Monoclinic Mn6CoNiP8 from first principles

Mn6CoNiP8 was modelled from Mn3NiP4 (Pm; itself a constructed crystal) by replacing 50% of the Ni by Co in an ordered pattern.

The geometry is from PBEsol (VASP, 500 eV cutoff) under symmetry constraints. Single-point runs followed with the hybrid HSE06 (VASP). Values from the machine-learned potential MACE-MPA-0 follow a separate relaxation.

Computing times, on virtual CPUs of a shared Intel Xeon server
Method | k-points | One run
PBEsol (VASP) | 6×6×6 | 2.4 min on 12 CPUs
r2SCAN (VASP) | 6×6×6 | 9.4 min on 12 CPUs
HSE06 (VASP) | 6×6×6 | 3.5 h on 16 CPUs
MACE-MPA-0 | n/a | under 1 s on 1 CPU
One run is the wall time to compute the 16-atom cell from scratch, at fixed geometry with those k-points, plus any analysis of its bands, orbitals and charges, which differs between methods. HSE06 (VASP) takes its exact exchange from every second k-point along each axis.

The properties listed below are for a state with no moment on Co, Mn or Ni. The formation energy's elemental references include antiferromagnetic fcc Mn and orthorhombic P. HSE06 tends to make a metal's bands too wide and its moments too large, so a GGA is often nearer to measurement. The density of states is a broadened average over interpolated bands, and can be 20% or more from the value at the Fermi level itself.

Method | Formation energy (eV/atom) | Volume per atom (Å³) | Bulk modulus (GPa) | Density of states within 0.4 eV of E_F (states/eV per atom)
PBEsol | −0.743 | 11.11 | n/a | 0.64
HSE06 | n/a | n/a | n/a | 0.24
MACE-MPA-0 | −0.649 | 11.37 | 191 | n/a

It has no band gap in PBEsol, and the states at the Fermi level are mainly Mn d. It has none in HSE06 either.

At 0 K, MACE-MPA-0 finds no imaginary vibration at the zone centre.

data_Mn6CoNiP8
_symmetry_space_group_name_H-M 'Cm'
_symmetry_Int_Tables_number 8
_cell_length_a 10.434
_cell_length_b 5.88
_cell_length_c 7.794
_cell_angle_alpha 90
_cell_angle_beta 132
_cell_angle_gamma 90
loop_
_atom_site_label
_atom_site_fract_x
_atom_site_fract_y
_atom_site_fract_z
P1 0.4594 0.2522 0.7338
P2 0.0221 0.2474 0.3548
P3 0.7669 0 0.2285
P4 0.2618 0 0.2226
P5 0.833 0 0.8569
P6 0.3295 0 0.8528
Mn1 0.2483 0.249 0.9941
Mn2 0.0492 0.2519 0.0966
Mn3 0.7409 0 0.4917
Mn4 0.2446 0 0.4923
Co1 0.0413 0 0.587
Ni1 0.5427 0 0.5914